Relaxed structures from a DFT study of atomic O adsorbed on Mo(321)

They can include metastable forms and reference structures, such as a clean host or a free molecule. Learned potentials proposed many of the starting structures, and made any amorphous part.

A slab (Mo66O), relaxed in rev-vdW-DF2 with the first 30 atoms held:
67
Lattice="9.9571 0 0 -1.9914 11.1768 0 0 0 22.5" pbc="T T F"
Mo 0 0 6
Mo 7.966 1.863 6
Mo 5.974 3.726 6
Mo 3.983 5.588 6
Mo 1.991 7.451 6
Mo 0 9.314 6
Mo 2.987 0.532 6.841
Mo 0.996 2.395 6.841
Mo 8.961 4.258 6.841
Mo 6.97 6.121 6.841
Mo 4.978 7.983 6.841
Mo 2.987 9.846 6.841
Mo 5.974 1.065 7.683
Mo 3.983 2.927 7.683
Mo 1.991 4.79 7.683
Mo 0 6.653 7.683
Mo 7.966 8.516 7.683
Mo 5.974 10.379 7.683
Mo 8.961 1.597 8.525
Mo 6.97 3.46 8.525
Mo 4.978 5.322 8.525
Mo 2.987 7.185 8.525
Mo 0.996 9.048 8.525
Mo -0.996 10.911 8.525
Mo 3.983 0.266 9.366
Mo 1.991 2.129 9.366
Mo 0 3.992 9.366
Mo 7.966 5.854 9.366
Mo 5.974 7.717 9.366
Mo 3.983 9.58 9.366
Mo 6.993 0.791 10.221
Mo 5.003 2.648 10.221
Mo 3.01 4.506 10.222
Mo 1.017 6.378 10.208
Mo -0.976 8.244 10.215
Mo 6.993 10.107 10.217
Mo 0.041 1.296 11.071
Mo 8.005 3.163 11.076
Mo 6.013 5.025 11.069
Mo 4.023 6.89 11.067
Mo 2.038 8.76 11.057
Mo 0.032 10.621 11.071
Mo 3.016 1.831 11.923
Mo 1.005 3.706 11.904
Mo -0.96 5.572 11.898
Mo 7.002 7.426 11.898
Mo 5.03 9.291 11.908
Mo 3.041 11.155 11.902
Mo 8.01 0.517 12.774
Mo 6.002 2.367 12.789
Mo 3.996 4.224 12.783
Mo 2.032 6.124 12.752
Mo 0.022 7.958 12.761
Mo 8.011 9.849 12.781
Mo 8.936 2.954 13.47
Mo 6.925 4.821 13.484
Mo 4.945 6.66 13.479
Mo 2.975 8.517 13.483
Mo 1.01 10.312 13.456
Mo 0.989 1.073 13.565
Mo 1.9 3.577 14.242
Mo -0.012 5.34 14.228
Mo 7.928 7.162 14.213
Mo 5.975 9.017 14.22
Mo 3.962 10.896 14.226
Mo 3.929 1.47 14.254
O 2.147 1.807 15.18

A slab (Mo66O), relaxed in rev-vdW-DF2 with the first 30 atoms held:
67
Lattice="9.9571 0 0 -1.9914 11.1768 0 0 0 22.5" pbc="T T F"
Mo 0 0 6
Mo 7.966 1.863 6
Mo 5.974 3.726 6
Mo 3.983 5.588 6
Mo 1.991 7.451 6
Mo 0 9.314 6
Mo 2.987 0.532 6.841
Mo 0.996 2.395 6.841
Mo 8.961 4.258 6.841
Mo 6.97 6.121 6.841
Mo 4.978 7.983 6.841
Mo 2.987 9.846 6.841
Mo 5.974 1.065 7.683
Mo 3.983 2.927 7.683
Mo 1.991 4.79 7.683
Mo 0 6.653 7.683
Mo 7.966 8.516 7.683
Mo 5.974 10.379 7.683
Mo 8.961 1.597 8.525
Mo 6.97 3.46 8.525
Mo 4.978 5.322 8.525
Mo 2.987 7.185 8.525
Mo 0.996 9.048 8.525
Mo -0.996 10.911 8.525
Mo 3.983 0.266 9.366
Mo 1.991 2.129 9.366
Mo 0 3.992 9.366
Mo 7.966 5.854 9.366
Mo 5.974 7.717 9.366
Mo 3.983 9.58 9.366
Mo 6.991 0.802 10.214
Mo 5.001 2.657 10.217
Mo 3.01 4.52 10.218
Mo 1.02 6.384 10.221
Mo -0.981 8.239 10.218
Mo 6.989 10.106 10.219
Mo 0.036 1.304 11.07
Mo 8.004 3.167 11.07
Mo 6.018 5.033 11.069
Mo 4.026 6.894 11.075
Mo 2.024 8.755 11.065
Mo 0.04 10.617 11.066
Mo 3.021 1.844 11.9
Mo 1.029 3.71 11.907
Mo -0.96 5.572 11.899
Mo 6.991 7.449 11.925
Mo 4.985 9.323 11.867
Mo 3.021 11.165 11.903
Mo 7.972 9.83 12.743
Mo 7.981 0.489 12.778
Mo 5.992 2.379 12.772
Mo 4.003 4.241 12.765
Mo 2.011 6.111 12.775
Mo 0.016 7.959 12.786
Mo 4.954 6.681 13.448
Mo 0.959 1.079 13.468
Mo 8.931 2.953 13.48
Mo 6.951 4.806 13.476
Mo 2.993 8.559 13.472
Mo 0.962 10.412 13.476
Mo 3.948 1.573 14.214
Mo 1.975 3.427 14.214
Mo -0.022 5.293 14.235
Mo 3.985 10.873 14.244
Mo 7.969 7.139 14.322
Mo 5.945 9.057 14.338
O 7.098 8.256 15.648
